Relaxed structures: Nb11W

Hydrostatic pressure was applied to Nb11W. The atoms and the lattice relaxed at each pressure.

Nb11W (Immm), relaxed in HSE06:
{"group": "Immm", "cell": {"a": 4.56, "b": 9.409, "c": 9.867}, "sites": [["Nb", "2a", 0, 0, 0], ["Nb", "4h", 0, 0.2528, 0.5], ["Nb", "4i", 0, 0, 0.3371], ["Nb", "4j", 0, 0.5, 0.3338], ["Nb", "8l", 0, 0.2564, 0.1641], ["W", "2d", 0, 0.5, 0]]}

Nb11W (Immm), relaxed in HISS:
{"group": "Immm", "cell": {"a": 4.609, "b": 9.334, "c": 9.859}, "sites": [["Nb", "2a", 0, 0, 0], ["Nb", "4h", 0, 0.2545, 0.5], ["Nb", "4i", 0, 0, 0.3374], ["Nb", "4j", 0, 0.5, 0.334], ["Nb", "8l", 0, 0.2572, 0.1638], ["W", "2d", 0, 0.5, 0]]}

Nb11W (Immm), at 5 GPa, relaxed in r2SCAN:
{"group": "Immm", "cell": {"a": 4.608, "b": 9.215, "c": 9.808}, "sites": [["Nb", "2a", 0, 0, 0], ["Nb", "4h", 0, 0.2512, 0.5], ["Nb", "4i", 0, 0, 0.3367], ["Nb", "4j", 0, 0.5, 0.3329], ["Nb", "8l", 0, 0.254, 0.1648], ["W", "2d", 0, 0.5, 0]]}

Nb11W (Immm), at 5 GPa, relaxed in PBEsol:
{"group": "Immm", "cell": {"a": 4.577, "b": 9.133, "c": 9.702}, "sites": [["Nb", "2a", 0, 0, 0], ["Nb", "4h", 0, 0.2502, 0.5], ["Nb", "4i", 0, 0, 0.3361], ["Nb", "4j", 0, 0.5, 0.3329], ["Nb", "8l", 0, 0.2531, 0.1652], ["W", "2d", 0, 0.5, 0]]}

Nb11W (Immm), at 5 GPa, relaxed in HSE06:
{"group": "Immm", "cell": {"a": 4.536, "b": 9.306, "c": 9.78}, "sites": [["Nb", "2a", 0, 0, 0], ["Nb", "4h", 0, 0.2525, 0.5], ["Nb", "4i", 0, 0, 0.3368], ["Nb", "4j", 0, 0.5, 0.3335], ["Nb", "8l", 0, 0.2557, 0.1644], ["W", "2d", 0, 0.5, 0]]}

Nb11W (Immm), at 10 GPa, relaxed in r2SCAN:
{"group": "Immm", "cell": {"a": 4.577, "b": 9.14, "c": 9.721}, "sites": [["Nb", "2a", 0, 0, 0], ["Nb", "4h", 0, 0.2508, 0.5], ["Nb", "4i", 0, 0, 0.3363], ["Nb", "4j", 0, 0.5, 0.3329], ["Nb", "8l", 0, 0.2535, 0.165], ["W", "2d", 0, 0.5, 0]]}

Nb11W (Immm), at 10 GPa, relaxed in PBEsol:
{"group": "Immm", "cell": {"a": 4.542, "b": 9.067, "c": 9.624}, "sites": [["Nb", "2a", 0, 0, 0], ["Nb", "4h", 0, 0.25, 0.5], ["Nb", "4i", 0, 0, 0.3358], ["Nb", "4j", 0, 0.5, 0.3328], ["Nb", "8l", 0, 0.2527, 0.1653], ["W", "2d", 0, 0.5, 0]]}

Nb11W (Immm), at 10 GPa, relaxed in HSE06:
{"group": "Immm", "cell": {"a": 4.551, "b": 9.127, "c": 9.708}, "sites": [["Nb", "2a", 0, 0, 0], ["Nb", "4h", 0, 0.2523, 0.5], ["Nb", "4i", 0, 0, 0.3367], ["Nb", "4j", 0, 0.5, 0.3331], ["Nb", "8l", 0, 0.2547, 0.1647], ["W", "2d", 0, 0.5, 0]]}

Nb11W (Immm), at 20 GPa, relaxed in r2SCAN:
{"group": "Immm", "cell": {"a": 4.515, "b": 9.017, "c": 9.571}, "sites": [["Nb", "2a", 0, 0, 0], ["Nb", "4h", 0, 0.2502, 0.5], ["Nb", "4i", 0, 0, 0.3357], ["Nb", "4j", 0, 0.5, 0.3329], ["Nb", "8l", 0, 0.2527, 0.1653], ["W", "2d", 0, 0.5, 0]]}

Nb11W (Immm), at 20 GPa, relaxed in PBEsol:
{"group": "Immm", "cell": {"a": 4.475, "b": 8.952, "c": 9.495}, "sites": [["Nb", "2a", 0, 0, 0], ["Nb", "4h", 0, 0.2496, 0.5], ["Nb", "4i", 0, 0, 0.3353], ["Nb", "4j", 0, 0.5, 0.3328], ["Nb", "8l", 0, 0.252, 0.1656], ["W", "2d", 0, 0.5, 0]]}

Nb11W (Immm), at 20 GPa, relaxed in HSE06:
{"group": "Immm", "cell": {"a": 4.507, "b": 8.98, "c": 9.556}, "sites": [["Nb", "2a", 0, 0, 0], ["Nb", "4h", 0, 0.2513, 0.5], ["Nb", "4i", 0, 0, 0.336], ["Nb", "4j", 0, 0.5, 0.333], ["Nb", "8l", 0, 0.2535, 0.1652], ["W", "2d", 0, 0.5, 0]]}

Nb11W (Immm), at 20 GPa, relaxed in HISS:
{"group": "Immm", "cell": {"a": 4.342, "b": 9.273, "c": 9.648}, "sites": [["Nb", "2a", 0, 0, 0], ["Nb", "4h", 0, 0.2517, 0.5], ["Nb", "4i", 0, 0, 0.3359], ["Nb", "4j", 0, 0.5, 0.3336], ["Nb", "8l", 0, 0.2551, 0.1647], ["W", "2d", 0, 0.5, 0]]}
